Relaxed structures: HgIn4As4Se

Films of HgIn4As4Se with (11-20) faces were cut to different thicknesses. Each has the bulk's composition, and bare surfaces. Indices refer to the conventional cell of the ordered crystal (R3m). The in-plane lattice was held at the bulk's, and all atoms relaxed.

The (11-20) surface of HgIn4As4Se (R3m), 4.3 Å film, relaxed in r2SCAN:
20
Lattice="17.8879 0.0048 0 -1.0485 7.4201 0 0 0 15.155" pbc="T T F"
As 4.262 2.417 6.072
As 11.82 0.188 6.296
As 7.471 5.118 6.337
Se 1.055 5.812 6.256
As 15.207 2.776 6.363
In 14.204 0.538 7.244
In 6.572 2.836 7.176
In 9.842 5.425 7.345
In 3.439 0.403 7.538
Hg 16.793 6.217 7.48
In 2.915 4.113 7.617
Hg 17.317 2.507 7.675
In 10.366 1.715 7.81
In 13.68 4.249 7.911
In 6.048 6.547 7.979
As 7.995 1.408 8.818
As 14.682 6.486 8.792
Se 1.579 2.102 8.899
As 11.296 3.898 8.859
As 3.738 6.127 9.083

The (11-20) surface of HgIn4As4Se (R3m), 4.3 Å film, relaxed in PBEsol:
20
Lattice="17.7856 0 0 -1.0444 7.3917 0 0 0 15.155" pbc="T T F"
As 4.23 2.406 6.065
As 11.75 0.185 6.278
As 7.425 5.096 6.322
Se 1.05 5.772 6.258
As 15.127 2.78 6.358
In 14.126 0.544 7.239
In 6.53 2.822 7.184
In 9.785 5.403 7.352
In 3.415 0.396 7.535
Hg 16.699 6.18 7.477
In 2.893 4.092 7.62
Hg 17.221 2.484 7.678
In 10.307 1.707 7.803
In 13.604 4.24 7.916
In 6.008 6.518 7.971
As 7.947 1.4 8.833
As 14.605 6.476 8.797
Se 1.573 2.076 8.897
As 11.228 3.881 8.877
As 3.708 6.102 9.09

The (11-20) surface of HgIn4As4Se (R3m), 6.5 Å film, relaxed in r2SCAN:
30
Lattice="17.8879 0.0048 0 -1.0485 7.4201 0 0 0 17.31" pbc="T T F"
As 4.333 1.942 6.237
As 14.727 3.388 6.242
As 7.455 4.894 6.241
As 11.659 0.425 6.257
Se 0.321 6.232 6.351
In 14.161 0.921 6.894
In 6.835 2.436 6.875
Hg 17.148 3.769 6.908
In 9.947 5.398 6.876
In 2.723 6.911 6.886
As 8.16 0.994 8.655
In 10.825 1.319 8.655
Se 0.89 2.473 8.655
In 3.509 2.793 8.655
As 11.266 3.962 8.655
In 13.93 4.26 8.655
As 3.99 5.43 8.655
In 6.647 5.775 8.655
As 14.472 6.898 8.655
Hg -0.816 7.207 8.655
In 14.161 0.921 10.416
In 6.835 2.436 10.435
Hg 17.148 3.769 10.402
In 9.947 5.398 10.434
In 2.723 6.911 10.424
Se 0.321 6.232 10.959
As 11.659 0.425 11.053
As 4.333 1.942 11.073
As 14.727 3.388 11.068
As 7.455 4.894 11.069

The (11-20) surface of HgIn4As4Se (R3m), 6.5 Å film, relaxed in PBEsol:
30
Lattice="17.7856 0 0 -1.0444 7.3917 0 0 0 17.31" pbc="T T F"
As 4.29 1.938 6.236
As 14.647 3.366 6.243
As 7.401 4.877 6.239
As 11.592 0.424 6.256
Se 0.296 6.219 6.363
In 14.088 0.91 6.921
In 6.785 2.428 6.898
Hg 17.054 3.784 6.924
In 9.887 5.376 6.897
In 2.703 6.883 6.909
As 8.12 0.979 8.655
In 10.78 1.294 8.655
Se 0.858 2.466 8.655
In 3.479 2.758 8.655
As 11.211 3.933 8.655
In 13.868 4.22 8.655
As 3.969 5.388 8.655
In 6.62 5.736 8.655
As 14.413 6.851 8.655
Hg -0.783 7.198 8.655
In 14.088 0.91 10.389
In 6.785 2.428 10.412
Hg 17.054 3.784 10.386
In 9.887 5.376 10.413
In 2.703 6.883 10.401
Se 0.296 6.219 10.947
As 11.592 0.424 11.054
As 4.29 1.938 11.074
As 14.647 3.366 11.067
As 7.401 4.877 11.071

The (11-20) surface of HgIn4As4Se (R3m), 8.6 Å film, relaxed in r2SCAN:
40
Lattice="17.8879 0.0048 0 -1.0485 7.4201 0 0 0 19.465" pbc="T T F"
As 11.63 0.44 6.212
As 4.341 1.943 6.174
As 14.801 3.426 6.205
As 7.476 4.897 6.229
Se 0.38 6.08 6.284
In 14.064 1.031 6.991
In 6.781 2.494 6.997
In 9.916 5.461 7.025
In 2.651 6.99 7.035
Hg 17.137 3.533 7.178
Hg -0.991 7.262 8.161
In 3.416 2.935 8.445
In 10.732 1.442 8.495
In 13.902 4.425 8.489
In 6.548 5.879 8.509
As 8.109 1.061 8.725
As 11.266 4.038 8.749
As 14.388 7.029 8.711
Se 0.879 2.407 8.845
As 3.923 5.525 8.775
Se 0.355 6.117 10.62
As 11.79 0.327 10.716
As 4.447 1.815 10.69
As 7.585 4.771 10.74
As 14.912 3.319 10.754
In 14.426 0.714 10.976
In 7.072 2.169 10.956
In 10.208 5.152 10.97
In 2.892 6.645 11.02
Hg -0.466 3.552 11.304
Hg 16.613 7.243 12.287
In 10.44 1.751 12.44
In 3.175 3.28 12.43
In 13.539 4.741 12.474
In 6.256 6.205 12.468
As 8.001 1.187 13.236
Se 0.904 2.37 13.181
As 11.105 4.15 13.253
As 3.817 5.653 13.291
As 14.277 7.136 13.26

The (11-20) surface of HgIn4As4Se (R3m), 8.6 Å film, relaxed in PBEsol:
40
Lattice="17.7856 0 0 -1.0444 7.3917 0 0 0 19.465" pbc="T T F"
As 11.576 0.421 6.216
As 4.299 1.919 6.176
As 14.707 3.389 6.204
As 7.425 4.87 6.233
Se 0.334 6.1 6.318
In 14.003 1.005 7.031
In 6.728 2.48 7.027
Hg 17.052 3.651 7.13
In 9.856 5.431 7.057
In 2.632 6.95 7.075
Hg -0.947 7.282 8.27
In 3.381 2.899 8.446
In 10.681 1.416 8.492
In 13.834 4.372 8.493
In 6.513 5.839 8.515
As 8.065 1.04 8.733
As 14.325 6.966 8.731
Se 0.831 2.446 8.832
As 11.207 4 8.763
As 3.898 5.476 8.796
Se 0.309 6.142 10.633
As 11.729 0.304 10.702
As 4.42 1.78 10.669
As 14.848 3.271 10.734
As 7.543 4.736 10.732
In 7.035 2.144 10.95
In 14.356 0.676 10.972
In 10.159 5.111 10.973
In 2.859 6.595 11.019
Hg -0.424 3.587 11.195
Hg 16.53 7.347 12.335
In 10.379 1.735 12.408
In 3.154 3.254 12.39
In 13.481 4.701 12.434
In 6.205 6.175 12.438
Se 0.857 2.404 13.147
As 7.947 1.174 13.232
As 11.054 4.117 13.249
As 3.777 5.615 13.289
As 14.185 7.085 13.261
